Relaxed point defects in Ga2GeTe (I-42d)

Each is one defect in a periodic cell, named by the atoms that it adds and removes. Nearby atoms may have rearranged, and its site needn't be the most stable one. Unless it was free, the lattice is the bulk crystal's, which may come from another functional.

One Te vacancy (Ga32Ge16Te15), relaxed in r2SCAN:
63
Lattice="-11.9214 0 0 0 -11.9214 0 17.882 17.882 11.9409" pbc="T T T"
Te -8.908 -8.933 0.015
Ge -0.021 -5.847 0.039
Te -8.915 -2.981 0.005
Te -2.95 -2.964 0.006
Ge 0.008 -0.035 0.005
Ga -4.718 1.496 1.436
Ga -7.149 -7.425 1.489
Ga -1.22 -7.427 1.475
Ga -4.703 -4.461 1.477
Ga -7.178 -1.489 1.499
Ga 1.269 1.45 1.471
Ga 1.21 -4.329 1.608
Ga -1.168 -1.502 1.561
Ge 0.059 2.983 2.932
Te 2.978 -5.964 2.975
Te -2.932 -5.92 2.999
Ge -5.945 -2.989 2.979
Te -2.977 0.001 2.988
Te 3.008 0.002 2.997
Ge -5.888 3.003 2.951
Ge 0.124 -2.762 3.228
Ga -1.64 1.95 4.294
Ga 4.51 1.796 4.405
Ga -1.402 -4.181 4.506
Ga 4.444 -4.189 4.455
Ga -4.489 -1.751 4.498
Ga -4.439 4.238 4.479
Ga 1.526 4.171 4.478
Ga 1.425 -1.277 4.926
Ge 2.936 2.828 5.947
Ge -3 8.888 5.95
Ge 2.981 -2.939 5.957
Te 5.946 -0.021 5.968
Ge 8.955 2.993 6.022
Te 0.023 5.921 5.975
Te 5.903 5.923 5.972
Ga 1.757 0.79 6.783
Ga 7.698 1.445 7.431
Ga 1.802 7.431 7.419
Ga 4.13 4.351 7.469
Ga 10.257 4.403 7.537
Ga 7.709 7.374 7.467
Ga 4.273 10.312 7.539
Ga 9.953 10.231 7.668
Te 12.037 2.835 8.818
Ge 2.949 11.893 8.837
Te 5.973 2.958 8.94
Ge 2.972 5.923 8.942
Te 11.932 8.919 8.944
Ge 8.967 5.912 8.952
Te 6.043 8.906 9.028
Ge 8.956 11.977 8.999
Ga 13.373 4.663 10.384
Ga 4.482 7.135 10.442
Ga 10.425 7.167 10.449
Ga 13.431 10.709 10.408
Ga 4.414 13.144 10.382
Ga 10.514 13.209 10.421
Ga 7.467 4.713 10.455
Ga 7.471 10.742 10.528
Ge 11.933 5.927 11.915
Te 14.932 8.941 11.904
Ge 11.953 11.932 11.922
